Relaxed structures from a DFT study of these cases:
- an O vacancy with added H and F near the interface of amorphous SiO2 on amorphous InGaZnO4 (model 2)
- an O vacancy near the interface of amorphous SiO2 on amorphous InGaZnO4 (model 2)

They can include metastable forms and reference structures, such as a clean host or a free molecule. Learned potentials proposed many of the starting structures, and made any amorphous part.

A periodic cell (FGa20HIn20O149Si35Zn20, charge +2), relaxed in r2SCAN:
246
Lattice="11 0 0 0 11 0 0 0 26.7144" pbc="T T T"
In 0.002 9.014 0.021
In 8.429 5.807 0.078
O 3.529 9.018 0.144
Zn 9.047 1.144 0.216
O 7.017 1.461 0.161
O 7.261 3.961 0.534
Zn 10.756 3.505 0.566
O 6.719 6.902 0.75
Zn 5.889 0.162 0.893
O 6.777 9.468 0.9
O 9.748 10.52 0.977
Ga 2.559 10.486 1.078
Zn 2.665 7.532 1.208
O 9.737 7.771 1.248
Zn 2.387 2.522 1.674
O 3.952 6.211 1.694
O 4.249 0.021 1.765
O 9.599 2.412 1.829
O 1.452 9.149 1.803
O 1.052 4.059 1.978
O 1.643 0.823 2.142
O 9.095 5.313 2.09
In 8.491 9.185 2.212
Zn 10.72 6.543 2.318
Zn 10.595 0.667 2.412
In 7.896 3.433 2.538
In 5.715 6.646 2.58
O 3.475 3.256 3.04
O 1.478 6.812 2.966
In 2.811 5.201 3.143
O 6.633 1.98 3.342
Ga 4.584 10.223 3.421
O 7.462 7.625 3.45
O 8.961 10.752 3.518
O 6.751 5.054 3.637
Ga 1.65 8.571 3.614
In 0.004 3.51 3.678
O 3.554 8.718 3.722
Ga 8.492 5.976 3.805
O 6.371 10.152 3.798
Zn 4.848 2.342 3.988
Zn 1.94 0.791 4.198
Ga 7.414 0.621 4.333
O 0.16 1.575 4.259
O 9.141 4.056 4.385
O 4.416 6.211 4.442
O 10.044 6.76 4.407
O 3.886 0.58 4.456
O 0.947 9.969 4.622
O 1.512 4.593 5.024
Zn 10.081 0.03 5.134
Zn 6.91 8.65 5.123
Ga 5.746 5.126 5.308
Ga 3.723 7.67 5.466
O 8.588 1.272 5.639
O 4.62 3.595 5.59
O 1.799 7.735 5.595
Ga 2.787 3.559 5.981
In 0.274 6.244 5.995
O 5.023 8.973 5.995
O 6.642 6.722 6.15
O 2.386 1.753 6.195
O 8.318 9.534 6.15
O 6.124 0.971 6.318
In 8.96 3.197 6.337
O 7.04 4.227 6.435
In 4.29 0.026 6.47
Ga 1.102 9.447 6.464
O 10.974 10.933 6.911
O 9.574 5.306 7.1
O 3.975 6.667 7.111
Ga 0.865 1.487 7.237
Zn 7.79 0.344 7.273
Zn 6.086 2.708 7.25
O 10.824 2.982 7.265
Ga 7.754 5.787 7.324
O 2.679 9.9 7.296
Zn 5.574 7.763 7.506
O 10.898 8.331 7.529
Ga 9.058 8.829 7.638
O 2.81 4.011 7.766
O 8.005 2.274 8.154
O 1.098 5.999 8.191
Ga 2.983 5.759 8.3
O 8.214 7.36 8.369
Zn 10.903 4.44 8.499
O 4.399 0.64 8.595
Zn 3.352 2.424 8.727
O 8.24 10.067 8.83
O 1.604 1.628 8.932
O 5.305 3.13 9.029
O 7.215 5.219 9.113
Ga 0.687 7.616 9.127
O 5.321 8.657 9.126
In 3.503 9.754 9.206
O 2.454 7.886 9.7
Ga 8.584 2.755 9.813
Ga 8.749 6.231 9.837
Ga 5.659 4.712 9.928
O 3.937 5.576 9.941
O 9.591 4.439 10.133
O 10.295 7.323 10.237
O 0.452 10.273 10.197
Zn 9.528 10.534 10.165
Ga 0.583 1.225 10.324
In 5.443 1.361 10.286
O 9.804 1.504 10.344
In 6.916 8.886 10.402
F 1.266 4.15 10.836
O 3.618 2.519 10.919
O 7.294 2.235 11.088
O 3.468 10.637 11.096
O 7.876 7.069 11.231
Ga 3.636 7.189 11.17
O 6.072 10.671 11.315
H 3.028 1.88 11.384
Ga 2.992 4.175 11.606
O 8.58 9.689 11.666
O 5.763 4.752 11.778
Zn 10.514 4.707 11.926
O 5.309 7.908 11.853
In 1.595 10.089 11.9
O 1.256 1.286 12.017
O 3.018 5.858 12.357
In 9.618 7.971 12.36
O 2.748 8.352 12.407
In 7.528 0.407 12.576
Zn 6.904 3.436 12.667
In 6.655 6.415 12.825
O 10.819 6.353 12.791
In 4.418 9.722 12.801
O 2.735 3.508 13.318
Zn 1.464 7.111 13.298
O 0.324 9.073 13.417
O 6.158 1.922 13.514
O 8.103 4.765 13.458
O 10.377 3.554 13.575
O 9.051 0.803 13.79
In 1.034 2.239 13.801
O 8.14 7.563 13.893
O 2.447 10.556 13.889
O 5.694 10.563 14.178
In 3.456 5.128 14.367
O 5.285 6.27 14.46
Si 9.185 4.161 14.555
Si 1.15 9.919 14.6
Si 5.609 1.078 14.798
O 0.173 0.146 15.028
Si 9.529 0.064 15.124
O 4.129 1.559 15.235
O 2.157 6.565 15.154
O 8.926 9.581 15.25
O 8.32 3.074 15.383
Si 8.17 8.172 15.399
O 1.668 2.653 15.642
O 9.821 5.114 15.716
O 4.037 8.281 15.663
Si 5.311 7.281 15.771
O 6.612 8.198 15.861
O 1.459 8.987 15.867
O 6.586 1.265 16.08
Si 3.157 2.465 16.146
Si 2.537 7.821 16.143
O 3.915 4.011 16.192
O 9.164 0.84 16.477
Si 7.999 1.948 16.501
O 8.943 7.356 16.536
O 5.1 6.253 16.999
Si 9.402 5.912 17.083
Si 4.66 4.778 17.488
O 3.092 1.943 17.646
O 2.588 7.531 17.706
O 5.921 3.918 17.916
O 8.192 5.172 17.861
O 8.038 2.535 17.993
O 10.569 6.162 18.168
O 0.708 0.781 18.412
Si 7.423 3.92 18.535
O 3.608 4.857 18.676
Si 1.972 1.771 18.797
O 1.364 3.193 19.257
Si 2.573 7.925 19.283
O 9.851 9.765 19.263
O 2.997 9.457 19.535
Si 10.826 0.048 19.579
Si 10.842 6.547 19.736
O 1.106 7.543 19.81
O 2.871 1.094 19.96
O 7.425 3.947 20.14
O 3.621 7.03 20.103
Si 3.773 5.436 20.197
O 9.888 1.129 20.362
O 9.653 7.413 20.432
O 0.11 5.147 20.524
Si 9.261 8.979 20.606
O 0.941 10.527 20.647
Si 2.539 10.633 20.563
Si 1.23 3.978 20.67
O 5.244 5.199 20.734
O 7.667 9.04 20.958
O 2.634 4.7 21.061
Si 6.504 4.456 21.383
Si 9.361 0.578 21.803
O 0.946 2.84 21.781
O 9.792 9.965 21.84
O 7.739 0.53 21.898
O 3.161 10.564 22.023
O 5.916 3.219 22.239
Si 7.204 10.004 22.212
O 7.306 5.502 22.281
O 5.611 9.868 22.299
O 10.012 1.491 22.963
Si 4.396 10.623 23.036
Si 0.436 2.241 23.182
O 4.92 1.094 23.437
O 9.598 4.975 23.4
O 8.828 7.404 23.374
Si 8.252 5.888 23.528
Si 5.346 2.629 23.611
O 7.798 9.718 23.706
O 1.377 1.202 24.022
O 3.987 3.369 24.173
O 0.453 3.459 24.234
O 0.935 5.989 24.265
Si 8.855 8.679 24.37
O 3.887 9.913 24.388
Si 10.767 4.882 24.483
O 6.495 2.842 24.752
O 3.205 7.337 24.792
O 10.289 9.207 24.823
O 7.555 5.652 24.939
Si 2.051 6.355 25.375
O 5.576 8.291 25.442
Si 3.997 8.64 25.359
Si 1.221 1.247 25.643
Si 3.483 3.517 25.698
O 8.16 8.195 25.793
O 2.754 4.943 25.908
O 10.239 4.907 26.043
O 10.808 1.81 26.212
O 2.406 2.341 26.242
O 1.541 10.786 26.254
Si 6.391 2.92 26.366
Si 6.73 8.236 26.534
O 1.297 7.126 26.588
O 4.778 3.174 26.669

A periodic cell (FGa20HIn20O149Si35Zn20, charge +2), relaxed in r2SCAN:
246
Lattice="11 0 0 0 11 0 0 0 26.7144" pbc="T T T"
In 10.992 9.032 0.049
In 8.416 5.811 0.097
Zn 9.038 1.168 0.233
O 7.004 1.475 0.181
O 3.528 9.045 0.16
Zn 10.751 3.526 0.591
O 7.255 3.971 0.557
O 6.707 6.912 0.757
Zn 5.879 0.171 0.91
O 6.772 9.481 0.913
O 9.739 10.546 0.997
Ga 2.546 10.51 1.092
Zn 2.664 7.555 1.228
O 9.726 7.803 1.284
Zn 2.381 2.538 1.7
O 3.939 6.226 1.716
O 4.232 0.06 1.779
O 9.593 2.432 1.845
O 1.452 9.168 1.823
O 1.05 4.078 2.003
O 9.089 5.331 2.116
O 1.626 0.842 2.163
In 8.478 9.222 2.241
Zn 10.58 0.7 2.433
Zn 10.704 6.576 2.355
In 7.891 3.44 2.571
In 5.708 6.653 2.59
O 1.467 6.83 2.99
O 3.469 3.278 3.063
In 2.798 5.22 3.172
O 6.619 2.008 3.39
Ga 4.567 10.244 3.425
O 7.451 7.635 3.457
O 8.945 10.791 3.545
O 6.744 5.063 3.65
Ga 1.659 8.589 3.634
In 0.011 3.555 3.713
O 3.561 8.728 3.729
Ga 8.485 5.99 3.833
O 6.355 10.174 3.791
Zn 4.826 2.362 4.018
Zn 1.93 0.815 4.222
O 0.176 1.619 4.297
Ga 7.382 0.644 4.399
O 9.143 4.068 4.42
O 3.858 0.593 4.483
O 4.406 6.207 4.461
O 10.03 6.774 4.454
O 0.943 9.988 4.641
Zn 10.102 0.067 5.139
O 1.499 4.618 5.084
Zn 6.884 8.662 5.105
Ga 5.738 5.122 5.321
Ga 3.722 7.654 5.496
O 1.82 7.758 5.598
O 8.624 1.303 5.661
O 4.601 3.6 5.65
O 5.023 8.955 6.003
Ga 2.76 3.607 6.079
In 0.268 6.319 6.063
O 6.646 6.715 6.134
O 8.277 9.555 6.128
O 6.156 0.945 6.245
O 2.389 1.788 6.311
In 9.002 3.207 6.384
O 7.056 4.222 6.425
Ga 1.102 9.457 6.479
In 4.311 10.994 6.468
O 10.977 10.939 6.94
O 9.561 5.291 7.13
O 3.99 6.623 7.143
Zn 6.08 2.697 7.172
Zn 7.831 0.354 7.268
Ga 7.748 5.789 7.312
O 2.689 9.88 7.314
Ga 0.873 1.467 7.359
O 10.799 2.947 7.484
Zn 5.589 7.728 7.505
O 10.87 8.301 7.462
Ga 9.058 8.827 7.578
O 2.754 4.054 7.869
O 7.972 2.244 8.166
O 1.055 6.093 8.22
Ga 2.93 5.854 8.399
O 8.2 7.385 8.36
Zn 10.896 4.554 8.532
O 4.459 0.597 8.557
Zn 3.38 2.382 8.67
O 8.356 10.106 8.8
O 1.69 1.442 9.041
O 5.337 3.104 8.971
O 7.205 5.23 9.095
O 5.402 8.68 9.093
Ga 0.649 7.801 9.236
In 3.553 9.697 9.199
O 2.596 7.695 9.631
Ga 8.634 2.698 9.794
Ga 8.715 6.21 9.827
Ga 5.677 4.661 9.909
O 3.909 5.4 10.033
O 0.494 9.578 10.017
Zn 9.802 10.549 10.033
In 5.57 1.338 10.182
O 9.97 1.498 10.201
O 9.551 4.376 10.204
O 10.3 7.104 10.268
In 7.042 8.951 10.289
Ga 0.697 1.95 10.432
F 1.286 3.793 10.778
O 3.746 2.442 10.89
O 7.378 2.179 11.091
O 3.437 10.59 11.069
O 7.833 7.107 11.194
Ga 3.586 7.161 11.226
O 6.087 10.638 11.258
H 3.262 1.767 11.404
Ga 3.149 4.145 11.544
O 8.696 9.746 11.545
In 1.516 10.102 11.745
O 5.81 4.706 11.77
O 5.227 7.879 11.879
O 1.103 1.202 12.017
Zn 10.192 4.751 12.081
In 9.624 7.992 12.294
O 2.925 5.806 12.361
O 2.642 8.338 12.391
In 7.536 0.344 12.543
Zn 6.962 3.405 12.672
In 6.617 6.444 12.778
In 4.342 9.695 12.796
O 10.746 6.357 12.883
O 2.832 3.414 13.235
Zn 1.428 7.06 13.291
O 0.263 9.161 13.31
O 8.247 4.713 13.399
O 6.183 1.904 13.502
O 10.438 3.469 13.641
O 9.005 0.762 13.808
In 1.123 2.162 13.819
O 8.119 7.584 13.83
O 2.418 10.608 13.802
O 5.676 10.543 14.124
In 3.428 5.052 14.351
O 5.288 6.203 14.435
Si 1.131 9.929 14.496
Si 9.239 4.088 14.597
Si 5.623 1.048 14.77
O 0.178 0.15 15.015
Si 9.531 0.035 15.126
O 2.153 6.501 15.147
O 4.147 1.528 15.239
O 8.962 9.537 15.274
O 8.285 3.062 15.401
Si 8.163 8.143 15.357
O 1.743 2.724 15.621
O 4.028 8.247 15.571
Si 5.307 7.255 15.717
O 1.451 8.944 15.723
O 9.868 5.04 15.757
O 6.598 8.188 15.798
O 6.593 1.206 16.064
Si 2.531 7.801 16.077
Si 3.21 2.46 16.158
O 3.982 3.992 16.184
O 9.175 0.824 16.477
Si 7.988 1.908 16.507
O 8.892 7.271 16.479
O 5.107 6.267 16.979
Si 9.421 5.879 17.089
Si 4.694 4.788 17.477
O 3.107 1.938 17.652
O 2.583 7.594 17.653
O 5.953 3.938 17.92
O 8.257 5.118 17.911
O 8.014 2.483 18.005
O 10.583 6.217 18.156
O 0.72 0.803 18.418
Si 7.443 3.884 18.559
O 3.628 4.859 18.654
Si 1.987 1.787 18.808
Si 2.593 7.954 19.239
O 1.385 3.212 19.263
O 9.854 9.792 19.269
O 3.014 9.484 19.513
Si 10.838 0.068 19.585
Si 10.863 6.579 19.727
O 1.139 7.56 19.792
O 2.88 1.112 19.976
O 3.659 7.054 20.033
O 7.422 3.908 20.164
Si 3.795 5.461 20.168
O 9.909 1.154 20.371
O 9.684 7.444 20.442
O 0.122 5.173 20.507
Si 9.277 9.005 20.619
O 0.955 10.533 20.642
Si 2.554 10.642 20.561
Si 1.248 4.011 20.669
O 5.263 5.219 20.715
O 2.649 4.748 21.042
O 7.685 9.062 20.977
Si 6.503 4.461 21.39
Si 9.379 0.605 21.813
O 0.97 2.885 21.796
O 9.811 9.993 21.849
O 7.757 0.554 21.911
O 3.175 10.554 22.019
Si 7.221 10.027 22.23
O 5.888 3.247 22.259
O 7.314 5.504 22.283
O 5.629 9.893 22.32
O 10.03 1.526 22.965
Si 4.399 10.636 23.045
Si 0.452 2.277 23.192
O 4.901 1.116 23.441
O 9.6 4.992 23.416
O 8.816 7.417 23.386
Si 8.248 5.897 23.539
Si 5.328 2.649 23.631
O 7.817 9.742 23.723
O 1.384 1.232 24.037
O 3.971 3.388 24.197
O 0.463 3.487 24.251
O 0.927 6.018 24.288
Si 8.858 8.687 24.388
O 3.886 9.93 24.397
Si 10.766 4.905 24.503
O 6.478 2.854 24.772
O 3.2 7.359 24.814
O 10.294 9.204 24.843
O 7.55 5.657 24.949
Si 2.044 6.38 25.398
Si 3.994 8.662 25.375
O 5.573 8.312 25.455
Si 1.214 1.273 25.659
Si 3.473 3.54 25.723
O 8.158 8.203 25.808
O 2.745 4.968 25.93
O 10.233 4.926 26.062
O 10.798 1.836 26.224
O 2.395 2.365 26.268
O 1.531 10.81 26.269
Si 6.38 2.935 26.387
Si 6.727 8.249 26.548
O 1.292 7.151 26.611
O 4.769 3.198 26.691

A periodic cell (FGa20HIn20O149Si35Zn20, charge +2), relaxed in HSE06:
246
Lattice="11 0 0 0 11 0 0 0 26.7144" pbc="T T T"
In 8.355 5.697 0.026
In 0.002 9.045 0.034
O 6.96 1.417 0.143
O 3.547 9.063 0.121
Zn 9.016 1.155 0.186
O 7.233 3.908 0.535
Zn 10.727 3.513 0.594
O 6.737 6.87 0.726
Zn 5.86 0.083 0.862
O 6.81 9.432 0.898
O 9.75 10.556 0.964
Ga 2.555 10.528 1.073
Zn 2.692 7.58 1.202
O 9.8 7.86 1.32
Zn 2.363 2.587 1.689
O 3.982 6.273 1.715
O 4.236 0.038 1.779
O 9.53 2.404 1.764
O 1.481 9.182 1.801
O 1.007 4.096 2.013
O 1.637 0.871 2.125
O 9.07 5.342 2.053
In 8.526 9.232 2.222
Zn 10.751 6.534 2.278
Zn 10.575 0.749 2.387
In 7.92 3.449 2.57
In 5.756 6.673 2.568
O 3.473 3.336 3.03
O 1.502 6.838 2.968
In 2.863 5.276 3.181
O 6.624 2.058 3.402
O 7.472 7.666 3.442
Ga 4.562 10.286 3.453
O 8.954 10.807 3.517
O 6.779 5.098 3.637
Ga 1.646 8.604 3.612
O 3.542 8.781 3.743
In 0.095 3.614 3.793
Ga 8.515 6.018 3.772
O 6.35 10.212 3.786
Zn 4.817 2.408 4.006
Zn 1.922 0.805 4.17
Ga 7.406 0.665 4.337
O 0.191 1.652 4.252
O 9.181 4.059 4.376
O 4.449 6.273 4.429
O 10.072 6.739 4.407
O 3.847 0.641 4.488
O 0.934 10.01 4.615
Zn 10.114 0.125 5.122
O 1.543 4.649 5.118
Zn 6.878 8.707 5.1
Ga 5.766 5.182 5.301
Ga 3.722 7.729 5.453
O 8.598 1.321 5.63
O 4.61 3.676 5.632
O 1.797 7.799 5.57
In 0.28 6.36 6.048
O 5.018 9.025 6.005
Ga 2.794 3.637 6.142
O 8.278 9.574 6.135
O 6.646 6.743 6.154
O 6.115 0.978 6.292
O 2.427 1.825 6.36
In 9.009 3.218 6.352
O 7.097 4.26 6.385
In 4.258 0.093 6.508
Ga 1.105 9.492 6.461
O 0.007 10.985 6.912
Zn 6.084 2.752 7.107
O 9.592 5.325 7.074
O 3.939 6.703 7.061
Zn 7.807 0.372 7.244
Ga 7.784 5.815 7.292
O 2.682 9.908 7.316
Ga 0.903 1.494 7.391
O 10.82 2.972 7.415
Zn 5.549 7.757 7.485
O 10.877 8.352 7.475
Ga 9.063 8.848 7.577
O 2.759 4.117 7.919
O 8.008 2.258 8.147
O 1.065 6.146 8.227
Ga 2.949 5.934 8.359
O 8.231 7.392 8.359
Zn 10.926 4.569 8.475
O 4.426 0.567 8.641
O 8.356 10.107 8.8
Zn 3.34 2.498 8.887
O 5.343 3.171 8.872
O 1.671 1.478 9.088
O 7.254 5.22 9.068
O 5.389 8.617 9.138
Ga 0.631 7.839 9.244
In 3.588 9.675 9.182
O 2.546 7.815 9.667
Ga 8.69 2.711 9.764
Ga 5.671 4.727 9.797
O 4.136 5.755 9.828
Ga 8.72 6.207 9.822
In 5.649 1.456 10.115
O 9.582 4.401 10.118
O 0.449 9.6 10.078
Zn 9.752 10.56 10.082
O 9.98 1.486 10.224
In 7.056 8.978 10.245
O 10.28 7.131 10.286
Ga 0.718 1.847 10.546
O 3.833 2.361 10.878
O 7.424 2.239 11.065
F 1.034 3.626 11.07
O 6.138 10.703 11.097
H 3.445 0.454 11.222
Ga 3.609 7.046 11.192
O 7.76 7.054 11.187
O 3.392 10.477 11.215
O 8.662 9.677 11.573
O 5.659 4.574 11.73
In 1.417 9.942 11.838
Ga 3.734 3.861 11.867
Zn 10.428 4.666 11.932
O 5.161 7.84 12.033
O 1.028 1.026 12.131
O 3.081 5.585 12.292
In 9.54 7.903 12.295
O 2.574 8.172 12.377
In 7.441 0.278 12.537
Zn 6.992 3.35 12.647
In 6.586 6.386 12.79
O 10.686 6.278 12.857
In 4.2 9.408 13.147
Zn 1.321 7.015 13.321
O 8.114 4.715 13.436
O 0.229 8.994 13.416
O 6.123 1.883 13.477
O 2.982 3.316 13.463
O 10.386 3.475 13.598
O 8.907 0.689 13.802
In 1.105 2.216 13.78
O 8.064 7.546 13.852
O 2.394 10.383 13.887
O 5.638 10.526 14.088
In 3.388 5.093 14.397
O 5.276 6.152 14.461
Si 9.189 4.102 14.552
Si 1.053 9.828 14.586
Si 5.586 1.031 14.75
O 0.108 0.069 14.999
Si 9.466 10.992 15.116
O 2.084 6.495 15.163
O 4.12 1.461 15.27
O 8.896 9.501 15.298
O 8.296 3.037 15.378
Si 8.11 8.111 15.373
O 3.982 8.198 15.495
O 1.663 2.579 15.643
O 9.824 5.05 15.714
Si 5.278 7.205 15.727
O 6.54 8.164 15.815
O 1.388 8.903 15.855
O 6.579 1.188 16.02
Si 3.158 2.413 16.143
Si 2.496 7.771 16.109
O 3.889 3.968 16.205
O 9.143 0.796 16.462
Si 7.969 1.889 16.472
O 8.827 7.245 16.5
O 5.027 6.235 16.98
Si 9.384 5.849 17.07
Si 4.634 4.747 17.485
O 3.093 1.923 17.651
O 2.665 7.549 17.664
O 5.919 3.92 17.881
O 8.231 5.075 17.885
O 7.968 2.452 17.973
O 10.555 6.18 18.125
O 0.718 0.784 18.413
Si 7.405 3.851 18.526
O 3.612 4.841 18.691
Si 1.98 1.765 18.805
Si 2.603 7.927 19.248
O 9.852 9.778 19.246
O 1.385 3.19 19.263
O 3.019 9.457 19.498
Si 10.839 0.044 19.574
Si 10.852 6.556 19.69
O 1.127 7.537 19.725
O 2.875 1.084 19.966
O 7.381 3.876 20.125
O 3.634 7.032 20.082
Si 3.78 5.439 20.203
O 9.917 1.13 20.359
O 9.687 7.43 20.405
O 0.123 5.16 20.475
Si 2.554 10.614 20.544
Si 9.278 8.988 20.589
O 0.959 10.495 20.618
Si 1.236 3.992 20.663
O 5.248 5.207 20.739
O 7.691 9.042 20.948
O 2.632 4.722 21.063
Si 6.503 4.442 21.371
Si 9.383 0.581 21.796
O 0.94 2.871 21.782
O 9.813 9.971 21.82
O 7.765 0.527 21.89
O 3.183 10.511 21.995
O 7.354 5.487 22.218
Si 7.237 10.002 22.207
O 5.907 3.235 22.252
O 5.646 9.877 22.288
O 10.026 1.5 22.951
Si 4.414 10.614 23.009
Si 0.438 2.264 23.181
O 4.894 1.102 23.387
O 9.616 4.986 23.395
O 8.829 7.398 23.354
Si 8.26 5.882 23.49
Si 5.326 2.627 23.608
O 7.833 9.711 23.696
O 1.377 1.228 24.019
O 3.973 3.367 24.168
O 0.455 3.478 24.231
O 0.937 6.003 24.283
Si 8.874 8.659 24.365
O 3.926 9.91 24.365
Si 10.771 4.897 24.489
O 6.465 2.812 24.756
O 3.215 7.354 24.789
O 10.303 9.177 24.829
O 7.527 5.627 24.876
Si 2.061 6.377 25.379
Si 4.017 8.65 25.351
O 5.591 8.289 25.452
Si 1.212 1.281 25.64
Si 3.473 3.532 25.689
O 8.18 8.158 25.777
O 2.774 4.97 25.899
O 10.219 4.913 26.038
O 10.799 1.835 26.196
O 2.383 2.381 26.24
O 1.544 10.823 26.249
Si 6.353 2.876 26.369
Si 6.76 8.211 26.526
O 1.319 7.148 26.592
O 4.754 3.172 26.663

A periodic cell (FGa20HIn20O149Si35Zn20, charge +2), relaxed in HSE06:
246
Lattice="11 0 0 0 11 0 0 0 26.7144" pbc="T T T"
In 8.364 5.7 0.023
In 0.017 9.05 0.035
O 3.563 9.071 0.128
Zn 9.021 1.161 0.189
O 6.966 1.421 0.152
O 7.242 3.912 0.529
Zn 10.736 3.519 0.595
O 6.749 6.874 0.726
Zn 5.866 0.084 0.865
O 6.822 9.436 0.896
O 9.761 10.561 0.957
Ga 2.565 10.537 1.079
Zn 2.704 7.589 1.207
O 9.815 7.864 1.32
Zn 2.369 2.595 1.702
O 3.993 6.278 1.715
O 4.243 0.051 1.784
O 9.538 2.412 1.766
O 1.491 9.191 1.803
O 1.012 4.105 2.017
O 1.643 0.878 2.133
O 9.077 5.35 2.053
In 8.541 9.236 2.216
Zn 10.763 6.537 2.279
Zn 10.588 0.756 2.385
In 7.928 3.465 2.567
In 5.764 6.683 2.568
O 3.475 3.341 3.047
O 1.514 6.847 2.966
In 2.872 5.285 3.183
O 6.633 2.072 3.395
O 7.482 7.679 3.436
Ga 4.571 10.302 3.459
O 8.973 10.821 3.501
O 6.786 5.111 3.636
Ga 1.659 8.614 3.614
O 3.555 8.792 3.739
In 0.098 3.623 3.796
Ga 8.522 6.03 3.774
O 6.362 10.233 3.788
Zn 4.83 2.42 4.02
Zn 1.929 0.819 4.181
Ga 7.435 0.68 4.307
O 0.194 1.662 4.261
O 9.186 4.074 4.381
O 4.456 6.284 4.428
O 10.081 6.749 4.408
O 3.857 0.654 4.496
O 0.945 10.021 4.613
Zn 10.111 0.129 5.125
O 1.545 4.663 5.117
Zn 6.888 8.719 5.096
Ga 5.772 5.194 5.302
Ga 3.735 7.741 5.453
O 8.593 1.341 5.624
O 4.615 3.69 5.634
O 1.812 7.809 5.566
O 5.028 9.041 6
Ga 2.797 3.644 6.127
In 0.287 6.375 6.053
O 6.651 6.763 6.142
O 8.304 9.601 6.099
O 6.104 1.019 6.341
O 2.419 1.835 6.355
In 9.01 3.24 6.358
O 7.098 4.28 6.389
In 4.268 0.106 6.516
Ga 1.121 9.507 6.455
O 0.007 10.993 6.909
O 9.597 5.348 7.093
O 3.952 6.714 7.063
Zn 7.799 0.405 7.237
Zn 6.095 2.789 7.164
Ga 7.783 5.841 7.292
O 2.695 9.922 7.315
Ga 0.889 1.513 7.382
O 10.819 2.999 7.426
Zn 5.558 7.774 7.485
O 10.891 8.356 7.45
Ga 9.082 8.879 7.545
O 2.775 4.109 7.909
O 8.021 2.298 8.155
O 1.084 6.151 8.235
Ga 2.966 5.919 8.345
O 8.234 7.439 8.331
Zn 10.909 4.595 8.502
O 4.404 0.614 8.664
Zn 3.344 2.474 8.842
O 8.374 10.151 8.76
O 5.362 3.212 8.933
O 1.653 1.472 9.078
O 7.252 5.274 9.059
O 5.397 8.665 9.121
Ga 0.639 7.857 9.226
In 3.589 9.707 9.192
O 2.542 7.861 9.678
Ga 8.669 2.743 9.786
O 4.11 5.765 9.844
Ga 8.711 6.262 9.809
Ga 5.684 4.771 9.874
O 0.454 9.634 10.029
Zn 9.762 10.594 10.053
In 5.61 1.509 10.167
O 9.97 1.524 10.249
O 9.564 4.415 10.185
In 7.077 9.055 10.199
O 10.282 7.167 10.264
Ga 0.716 1.819 10.547
O 3.753 2.399 10.867
F 1.205 3.638 10.998
O 7.423 2.244 11.099
O 7.773 7.167 11.15
O 6.132 10.744 11.084
Ga 3.575 7.062 11.178
O 3.378 10.473 11.238
H 3.408 0.449 11.256
O 8.674 9.745 11.544
Ga 3.064 3.783 11.75
O 5.882 4.749 11.73
In 1.393 9.919 11.813
O 5.092 7.873 12.029
O 1.027 1.014 12.134
Zn 10.096 4.645 12.112
O 2.983 5.57 12.27
In 9.546 7.949 12.277
O 2.519 8.149 12.397
In 7.463 0.335 12.503
Zn 6.947 3.409 12.668
In 6.557 6.478 12.72
O 10.644 6.284 12.85
Zn 1.355 6.837 13.249
In 4.144 9.398 13.189
O 0.149 9.051 13.349
O 8.265 4.632 13.449
O 6.152 1.896 13.505
O 2.74 3.293 13.47
O 10.411 3.353 13.684
O 8.048 7.539 13.822
O 8.866 0.614 13.874
In 1.029 2.03 13.922
O 2.339 10.379 13.905
O 5.604 10.525 14.07
In 3.46 4.997 14.35
O 5.279 6.128 14.425
Si 9.229 3.993 14.639
Si 0.996 9.774 14.558
Si 5.582 1.015 14.745
O 0.082 0.023 15.048
O 2.127 6.388 15.125
O 4.111 1.462 15.245
Si 9.432 10.912 15.176
Si 8.084 8.042 15.364
O 3.949 8.173 15.44
O 8.935 9.398 15.369
O 8.284 2.982 15.467
Si 5.252 7.187 15.686
O 1.656 2.459 15.755
O 9.892 4.949 15.776
O 6.508 8.155 15.775
O 1.317 8.773 15.767
O 6.545 1.13 16.043
Si 2.469 7.692 16.05
Si 3.171 2.365 16.189
O 3.899 3.928 16.197
O 9.101 0.709 16.524
Si 7.931 1.81 16.529
O 8.718 7.09 16.469
O 4.996 6.223 16.942
Si 9.405 5.779 17.094
Si 4.648 4.731 17.465
O 2.642 7.54 17.616
O 3.184 1.901 17.709
O 5.962 3.946 17.846
O 7.905 2.352 18.037
O 8.335 4.96 17.967
O 10.567 6.234 18.111
O 0.767 0.777 18.425
Si 7.411 3.789 18.558
O 3.643 4.812 18.685
Si 2.03 1.754 18.831
Si 2.616 7.927 19.199
O 9.871 9.784 19.247
O 1.428 3.183 19.269
O 3.028 9.459 19.452
Si 10.871 0.04 19.576
Si 10.871 6.569 19.683
O 1.156 7.535 19.722
O 2.896 1.072 20.014
O 3.67 7.039 20.011
O 7.348 3.824 20.152
Si 3.8 5.451 20.182
O 9.957 1.135 20.36
O 0.133 5.158 20.445
O 9.715 7.44 20.416
Si 2.574 10.583 20.542
Si 9.301 8.997 20.594
O 0.979 10.467 20.62
Si 1.257 4.004 20.656
O 5.26 5.231 20.745
O 2.642 4.759 21.049
O 7.714 9.052 20.953
Si 6.494 4.44 21.386
Si 9.411 0.592 21.796
O 0.966 2.896 21.788
O 9.835 9.981 21.824
O 7.793 0.539 21.89
O 3.204 10.436 21.988
O 7.37 5.477 22.216
Si 7.265 10.014 22.212
O 5.877 3.251 22.27
O 5.675 9.887 22.3
O 10.051 1.515 22.948
Si 4.424 10.602 23.007
Si 0.462 2.28 23.183
O 4.863 1.107 23.366
O 9.633 4.995 23.395
O 8.83 7.402 23.352
Si 8.272 5.881 23.488
Si 5.304 2.624 23.616
O 7.861 9.725 23.702
O 1.397 1.24 24.024
O 3.958 3.367 24.185
O 0.473 3.488 24.24
O 0.95 6.014 24.287
Si 8.891 8.659 24.366
O 3.944 9.916 24.375
Si 10.786 4.907 24.493
O 6.45 2.795 24.76
O 3.228 7.36 24.796
O 10.324 9.166 24.828
O 7.538 5.622 24.873
Si 2.072 6.386 25.386
Si 4.031 8.655 25.358
O 5.605 8.29 25.453
Si 1.221 1.289 25.646
Si 3.473 3.54 25.708
O 8.194 8.158 25.778
O 2.779 4.98 25.915
O 10.231 4.922 26.04
O 10.804 1.841 26.196
O 2.384 2.39 26.258
O 1.555 10.831 26.253
Si 6.355 2.877 26.374
Si 6.774 8.214 26.527
O 1.33 7.16 26.597
O 4.758 3.18 26.676
